Relaxed structures: Au5Sn with Cu on 2 of 20 Au sites and Al on 1 of 4 Sn sites

The cell and atoms relaxed within their starting symmetry. The learned potential PET-MAD chose the sites of any additives.

The crystal (AlAu18Cu2Sn3), relaxed in r2SCAN:
24
Lattice="7.4343 0.1384 0.11 0.8583 7.4326 0.035 3.5294 3.1385 7.7601" pbc="T T T"
Sn 0.522 3.628 0.037
Sn 4.578 7.509 0.113
Au 3.132 5.005 0.184
Au 2.673 2.341 1.437
Cu 6.745 6.088 1.398
Au 5.391 3.696 1.452
Au 1.537 7.519 1.545
Au 8.976 4.97 2.635
Au 4.238 6.168 2.572
Au 6.174 8.424 2.631
Cu 7.533 2.595 2.835
Sn 3.921 3.296 3.935
Au 6.476 4.883 3.88
Au 2.939 8.353 3.866
Al 8.009 7.156 4.066
Au 2.75 5.756 5.043
Au 5.288 7.178 5.141
Au 8.658 3.445 5.189
Au 7.036 9.42 5.21
Au 7.562 5.945 6.379
Au 5.076 4.43 6.456
Au 9.271 8.301 6.64
Au 4.395 9.437 6.748
Au 9.738 4.557 7.669
